Relaxed structures: CaZn7O8

In CaZn7O8, every Zn atom was replaced by Mg or Cd. Each began in the structure of CaZn7O8, and the atoms and the lattice relaxed within its symmetry.

CaZn7O8 (P3m1), relaxed in PBEsol (our DFT code):
{"group": "P3m1", "cell": {"a": 6.585, "c": 5.254}, "sites": [["Ca", "1a", 0, 0, 0.9987], ["O", "1a", 0, 0, 0.4262], ["O", "1b", "1/3", "2/3", 0.8764], ["O", "3d", 0.0026, 0.5013, 0.3732], ["O", "3d", 0.3598, 0.1799, 0.87], ["Zn", "1b", "1/3", "2/3", 0.4953], ["Zn", "3d", 0.3427, 0.1714, 0.4988], ["Zn", "3d", 0.5002, 0.0003, 0.9942]]}

CaZn7O8 (P3m1), relaxed in vdW-DF3-opt2 (Quantum ESPRESSO):
{"group": "P3m1", "cell": {"a": 6.623, "c": 5.293}, "sites": [["Ca", "1a", 0, 0, 0.9991], ["O", "1a", 0, 0, 0.4248], ["O", "1b", "1/3", "2/3", 0.8762], ["O", "3d", 0.0026, 0.5013, 0.3731], ["O", "3d", 0.3591, 0.1796, 0.87], ["Zn", "1b", "1/3", "2/3", 0.4957], ["Zn", "3d", 0.3426, 0.1713, 0.4988], ["Zn", "3d", 0.5001, 0.0003, 0.9945]]}

CaZn7O8 (P3m1), relaxed in vdW-DF2 (SIESTA):
{"group": "P3m1", "cell": {"a": 6.793, "c": 5.452}, "sites": [["Ca", "1a", 0, 0, 0.9998], ["O", "1a", 0, 0, 0.4206], ["O", "1b", "1/3", "2/3", 0.8749], ["O", "3d", 0.002, 0.501, 0.3722], ["O", "3d", 0.3568, 0.1784, 0.8702], ["Zn", "1b", "1/3", "2/3", 0.4956], ["Zn", "3d", 0.342, 0.171, 0.5007], ["Zn", "3d", 0.501, 0.0019, 0.9949]]}

CaMg7O8 (P3m1), relaxed in vdW-DF3-opt2 (Quantum ESPRESSO):
{"group": "P3m1", "cell": {"a": 6.747, "c": 5.104}, "sites": [["Ca", "1a", 0, 0, 0.9801], ["Mg", "1b", "1/3", "2/3", 0.4876], ["Mg", "3d", 0.3421, 0.1711, 0.4918], ["Mg", "3d", 0.5004, 0.0007, 0.9887], ["O", "1a", 0, 0, 0.4298], ["O", "1b", "1/3", "2/3", 0.8842], ["O", "3d", 0.0022, 0.5011, 0.3814], ["O", "3d", 0.3598, 0.1799, 0.8792]]}

CaCd7O8 (P3m1), relaxed in vdW-DF3-opt2 (Quantum ESPRESSO):
{"group": "P3m1", "cell": {"a": 7.376, "c": 5.643}, "sites": [["Ca", "1a", 0, 0, 0.9925], ["Cd", "1b", "1/3", "2/3", 0.4881], ["Cd", "3d", 0.3357, 0.1678, 0.4913], ["Cd", "3d", 0.5007, 0.0015, 0.9869], ["O", "1a", 0, 0, 0.3927], ["O", "1b", "1/3", "2/3", 0.8856], ["O", "3d", 0.0003, 0.5002, 0.3843], ["O", "3d", 0.335, 0.1675, 0.8862]]}

CaCd7O8 (P3m1), relaxed in r2SCAN (our DFT code):
{"group": "P3m1", "cell": {"a": 7.341, "c": 5.615}, "sites": [["Ca", "1a", 0, 0, 0.9921], ["Cd", "1b", "1/3", "2/3", 0.4883], ["Cd", "3d", 0.3362, 0.1681, 0.4912], ["Cd", "3d", 0.5006, 0.0012, 0.9872], ["O", "1a", 0, 0, 0.3951], ["O", "1b", "1/3", "2/3", 0.8854], ["O", "3d", 0.0005, 0.5002, 0.3842], ["O", "3d", 0.3365, 0.1683, 0.8855]]}

CaCd7O8 (P3m1), relaxed in vdW-DF2 (SIESTA):
{"group": "P3m1", "cell": {"a": 7.508, "c": 5.939}, "sites": [["Ca", "1a", 0, 0, 0.9979], ["Cd", "1b", "1/3", "2/3", 0.4938], ["Cd", "3d", 0.3351, 0.1675, 0.4973], ["Cd", "3d", 0.501, 0.002, 0.9927], ["O", "1a", 0, 0, 0.3846], ["O", "1b", "1/3", "2/3", 0.8795], ["O", "3d", 0.0001, 0.5, 0.3786], ["O", "3d", 0.3327, 0.1664, 0.8812]]}
